Relaxed point defects in In4As3S (I-42m)

Each is one defect in a periodic cell, named by the atoms that it adds and removes. Nearby atoms may have rearranged, and its site needn't be the most stable one. Unless it was free, the lattice is the bulk crystal's, which may come from another functional.

One In vacancy (As18In23S6), relaxed in r2SCAN+rVV10:
47
Lattice="3.0647 -9.1942 -6.0953 3.0647 9.1942 -6.0953 12.2589 24.5179 0" pbc="T T T"
As 6.129 0.005 -12.127
In 13.787 16.85 -10.674
In 7.56 4.518 -10.579
As 9.196 6.086 -9.153
As 9.205 12.268 -9.198
As 12.236 15.319 -9.156
As 15.333 18.394 -9.151
As 15.364 24.529 -9.157
As 6.371 2.854 -8.941
In 4.694 4.504 -7.763
In 10.639 16.961 -7.763
In 10.711 10.72 -7.664
In 13.797 26.065 -7.668
In 4.628 -1.516 -7.577
In 7.658 7.622 -7.638
In 7.67 13.789 -7.641
In 13.814 13.82 -7.621
In 13.761 19.926 -7.641
As 8.999 2.863 -6.359
As 3.064 -3.093 -6.095
S 6.087 -0.048 -6.063
As 3.097 3.065 -6.128
S 6.128 6.103 -6.106
As 9.173 9.202 -6.101
S 6.134 12.264 -6.086
S 12.251 12.26 -6.105
As 9.201 15.365 -6.129
S 12.239 18.396 -6.107
S 12.255 24.515 -6.123
In 7.781 4.51 -4.692
In 10.636 20.037 -4.689
In 4.623 1.47 -4.607
In 10.722 13.826 -4.577
In 7.593 16.869 -4.601
In 13.78 22.972 -4.568
In 13.831 29.124 -4.582
In 4.74 7.753 -4.488
In 7.589 10.638 -4.495
In 13.877 16.993 -4.487
As 3.092 6.167 -3.062
As 9.174 12.27 -3.078
As 9.192 18.4 -3.105
As 12.241 21.425 -3.054
As 3.048 0.002 -3.035
As 5.931 9.447 -2.851
In 1.52 1.53 -1.494
In 7.585 13.704 -1.469
